Relaxed structures: Fm-3m PbSe(110) on Fd-3m Si(110)

3 cells of PbSe(110) on 4 of Si(110), with [1-1-2] along [1-10]; the film is strained by +2.1% and +2.1% in the plane and −1.7% along its normal. The learned potential PET-MAD placed the film on the substrate, for up to three pairs of terminations. DFT then relaxed up to 6 Å on each side of the interface, with the rest of the substrate held and the rest of the film rigid, and the same atoms of each slab alone.

The interface (8 H, 33 Pb, 33 Se and 96 Si atoms), relaxed in r2SCAN+rVV10:
170
Lattice="7.6806 0 0 0 10.862 0 0 0 60.48" pbc="T T F"
H 0.008 2.223 7.274
H 3.848 2.223 7.274
H 1.932 4.58 7.274
H 5.772 4.58 7.274
H 0.008 7.654 7.274
H 3.848 7.654 7.274
H 1.932 10.011 7.274
H 5.772 10.011 7.274
Si 1.927 0.02 8.489
Si 5.768 0.02 8.489
Si 0.008 1.355 8.49
Si 3.849 1.355 8.49
Si 1.927 5.451 8.489
Si 5.768 5.451 8.489
Si 0.008 6.786 8.49
Si 3.849 6.786 8.49
Si 0.006 2.723 10.39
Si 3.846 2.723 10.39
Si 1.927 4.077 10.388
Si 5.767 4.077 10.388
Si 0.006 8.154 10.39
Si 3.846 8.154 10.39
Si 1.927 9.508 10.388
Si 5.767 9.508 10.388
Si 1.922 0.004 12.303
Si 5.763 0.004 12.303
Si 0.004 1.359 12.302
Si 3.844 1.359 12.302
Si 1.922 5.435 12.303
Si 5.763 5.435 12.303
Si 0.004 6.79 12.302
Si 3.844 6.79 12.302
Si 0 2.716 14.217
Si 3.84 2.716 14.217
Si 1.92 4.073 14.217
Si 5.76 4.073 14.217
Si 0 8.146 14.217
Si 3.84 8.146 14.217
Si 1.92 9.504 14.217
Si 5.76 9.504 14.217
Si 1.92 0 16.137
Si 5.76 0 16.137
Si 0 1.358 16.137
Si 3.84 1.358 16.137
Si 1.92 5.431 16.137
Si 5.76 5.431 16.137
Si 0 6.789 16.137
Si 3.84 6.789 16.137
Si 0 2.716 18.057
Si 3.84 2.716 18.057
Si 1.92 4.073 18.057
Si 5.76 4.073 18.057
Si 0 8.146 18.057
Si 3.84 8.146 18.057
Si 1.92 9.504 18.057
Si 5.76 9.504 18.057
Si 1.92 0 19.977
Si 5.76 0 19.977
Si 0 1.358 19.977
Si 3.84 1.358 19.977
Si 1.92 5.431 19.977
Si 5.76 5.431 19.977
Si 0 6.789 19.977
Si 3.84 6.789 19.977
Si 0 2.716 21.897
Si 3.84 2.716 21.897
Si 1.92 4.073 21.897
Si 5.76 4.073 21.897
Si 0 8.146 21.897
Si 3.84 8.146 21.897
Si 1.92 9.504 21.897
Si 5.76 9.504 21.897
Si 1.92 0 23.817
Si 5.76 0 23.817
Si 0 1.358 23.817
Si 3.84 1.358 23.817
Si 1.92 5.431 23.817
Si 5.76 5.431 23.817
Si 0 6.789 23.817
Si 3.84 6.789 23.817
Si 0.008 2.702 25.739
Si 5.747 4.036 25.713
Si 1.928 4.061 25.723
Si 3.842 8.146 25.744
Si 0.013 8.2 25.702
Si 5.751 9.511 25.737
Si 3.834 2.67 25.791
Si 1.95 9.541 25.791
Si 7.657 6.741 27.546
Si 1.925 5.446 27.607
Si 5.744 5.426 27.592
Si 0.015 1.359 27.664
Si 3.838 6.802 27.674
Si 5.811 10.831 27.668
Si 1.942 0.025 27.767
Si 3.906 1.367 27.808
Si 7.508 8.301 29.224
Si 1.889 4.128 29.502
Si 5.954 4.097 29.499
Si 0.059 2.596 29.633
Si 3.893 2.95 29.609
Si 3.827 8.137 29.607
Si 1.852 9.371 29.63
Si 5.679 9.618 29.7
Se 6.465 5.546 31.266
Pb 6.676 0.738 31.654
Se 1.502 10.014 31.827
Se 3.948 2.297 31.862
Pb 1.504 4.288 32.203
Pb 4.571 7.568 32.231
Pb 5.293 4.193 33.946
Se 2.545 6.39 34
Pb 0.113 8.057 33.997
Pb 2.692 0.697 34.09
Se 7.593 2.527 34.209
Se 5.081 9.943 34.156
Se 6.426 6.249 36.065
Se 1.209 9.759 36.076
Pb 6.386 0.762 36.172
Se 3.817 2.645 36.174
Pb 1.271 4.366 36.206
Pb 3.947 8.048 36.168
Pb 2.55 0.796 38.327
Se 7.67 2.606 38.327
Pb 5.11 4.416 38.327
Se 2.55 6.227 38.327
Pb 7.67 8.037 38.327
Se 5.11 9.847 38.327
Pb 6.39 0.796 40.462
Se 3.83 2.606 40.462
Pb 1.27 4.416 40.462
Se 6.39 6.227 40.462
Pb 3.83 8.037 40.462
Se 1.27 9.847 40.462
Pb 2.55 0.796 42.597
Se 7.67 2.606 42.597
Pb 5.11 4.416 42.597
Se 2.55 6.227 42.597
Pb 7.67 8.037 42.597
Se 5.11 9.847 42.597
Pb 6.39 0.796 44.732
Se 3.83 2.606 44.732
Pb 1.27 4.416 44.732
Se 6.39 6.227 44.732
Pb 3.83 8.037 44.732
Se 1.27 9.847 44.732
Pb 2.55 0.796 46.867
Se 7.67 2.606 46.867
Pb 5.11 4.416 46.867
Se 2.55 6.227 46.867
Pb 7.67 8.037 46.867
Se 5.11 9.847 46.867
Pb 6.28 0.874 48.925
Se 3.931 2.533 48.923
Pb 1.16 4.495 48.925
Se 6.492 6.153 48.923
Pb 3.72 8.115 48.925
Se 1.371 9.774 48.923
Pb 2.518 0.821 51.297
Se 7.646 2.623 51.274
Pb 5.078 4.441 51.297
Se 2.526 6.243 51.274
Pb 7.638 8.062 51.297
Se 5.086 9.864 51.274
Pb 6.172 0.952 53.157
Se 3.911 2.547 53.201
Pb 1.052 4.573 53.157
Se 6.471 6.168 53.201
Pb 3.612 8.194 53.157
Se 1.351 9.789 53.201

The strained slab of Fm-3m PbSe(110) alone (33 Pb and 33 Se atoms), relaxed in r2SCAN+rVV10:
66
Lattice="7.6806 0 0 0 10.862 0 0 0 34.56" pbc="T T F"
Pb 6.236 0.915 6.719
Se 3.965 2.515 6.676
Pb 1.114 4.537 6.717
Se 6.527 6.134 6.675
Pb 3.679 8.158 6.716
Se 1.406 9.755 6.677
Pb 2.575 0.785 8.58
Se 0.024 2.59 8.6
Pb 5.136 4.407 8.579
Se 2.583 6.211 8.599
Pb 0.013 8.026 8.58
Se 5.143 9.831 8.6
Pb 6.335 0.845 10.953
Se 3.989 2.499 10.955
Pb 1.214 4.466 10.954
Se 6.55 6.119 10.956
Pb 3.776 8.086 10.954
Se 1.429 9.739 10.955
Pb 2.605 0.765 13.01
Se 0.044 2.575 13.01
Pb 5.165 4.385 13.01
Se 2.605 6.196 13.01
Pb 0.044 8.006 13.01
Se 5.165 9.816 13.01
Pb 6.445 0.765 15.145
Se 3.885 2.575 15.145
Pb 1.325 4.385 15.145
Se 6.445 6.196 15.145
Pb 3.885 8.006 15.145
Se 1.325 9.816 15.145
Pb 2.605 0.765 17.28
Se 0.044 2.575 17.28
Pb 5.165 4.385 17.28
Se 2.605 6.196 17.28
Pb 0.044 8.006 17.28
Se 5.165 9.816 17.28
Pb 6.445 0.765 19.415
Se 3.885 2.575 19.415
Pb 1.325 4.385 19.415
Se 6.445 6.196 19.415
Pb 3.885 8.006 19.415
Se 1.325 9.816 19.415
Pb 2.605 0.765 21.55
Se 0.044 2.575 21.55
Pb 5.165 4.385 21.55
Se 2.605 6.196 21.55
Pb 0.044 8.006 21.55
Se 5.165 9.816 21.55
Pb 6.335 0.843 23.608
Se 3.986 2.502 23.606
Pb 1.215 4.464 23.608
Se 6.546 6.122 23.606
Pb 3.775 8.085 23.608
Se 1.426 9.743 23.606
Pb 2.572 0.79 25.98
Se 0.02 2.592 25.958
Pb 5.132 4.411 25.98
Se 2.58 6.212 25.958
Pb 0.012 8.031 25.98
Se 5.14 9.833 25.958
Pb 6.227 0.922 27.84
Pb 1.106 4.542 27.84
Pb 3.667 8.163 27.84
Se 3.966 2.517 27.885
Se 6.526 6.137 27.885
Se 1.405 9.758 27.885
